Relaxed crystal structures

MgV2O3 (Immm), relaxed in HSE06:
{"group": "Immm", "cell": {"a": 3.047, "b": 8.966, "c": 4.273}, "sites": [["Mg", "2a", 0, 0, 0], ["V", "4g", 0, 0.3304, 0], ["O", "2c", 0.5, 0.5, 0], ["O", "4h", 0, 0.3404, 0.5]]}

SrVO3 (Pm-3m), relaxed in HSE06:
{"group": "Pm-3m", "cell": {"a": 3.838}, "sites": [["Sr", "1b", 0.5, 0.5, 0.5], ["V", "1a", 0, 0, 0], ["O", "3d", 0.5, 0, 0]]}

BaVO3 (P4/mbm), relaxed in HSE06:
{"group": "P4/mbm", "cell": {"a": 5.532, "c": 4.019}, "sites": [["Ba", "2a", 0, 0, 0], ["V", "2c", 0, 0.5, 0.5], ["O", "2d", 0, 0.5, 0], ["O", "4h", 0.2342, 0.7342, 0.5]]}

Ba2TaVO6 (I4/mmm), relaxed in PBE0:
{"group": "I4/mmm", "cell": {"a": 5.675, "c": 8.205}, "sites": [["Ba", "4d", 0, 0.5, 0.25], ["V", "2a", 0, 0, 0], ["Ta", "2b", 0, 0, 0.5], ["O", "4e", 0, 0, 0.2579], ["O", "8h", 0.2509, 0.2509, 0]]}

Ac2GaVO6 (I4/m), relaxed in HSE06:
{"group": "I4/m", "cell": {"a": 5.54, "c": 8.062}, "sites": [["Ac", "4d", 0, 0.5, 0.25], ["V", "2a", 0, 0, 0], ["Ga", "2b", 0, 0, 0.5], ["O", "4e", 0, 0, 0.2552], ["O", "8h", 0.2853, 0.2143, 0]]}

Ac2AlVO6 (I4/mmm), relaxed in HSE06:
{"group": "I4/mmm", "cell": {"a": 5.484, "c": 7.917}, "sites": [["Ac", "4d", 0, 0.5, 0.25], ["V", "2a", 0, 0, 0], ["Al", "2b", 0, 0, 0.5], ["O", "4e", 0, 0, 0.2592], ["O", "8h", 0.2542, 0.2542, 0]]}

Y3Al3V2O12 (Ia-3d), relaxed in HSE06:
{"group": "Ia-3d", "cell": {"a": 12.172}, "sites": [["Y", "24c", 0.125, 0, 0.25], ["V", "16a", 0, 0, 0], ["Al", "24d", 0.375, 0, 0.25], ["O", "96h", 0.9692, 0.0543, 0.1538]]}
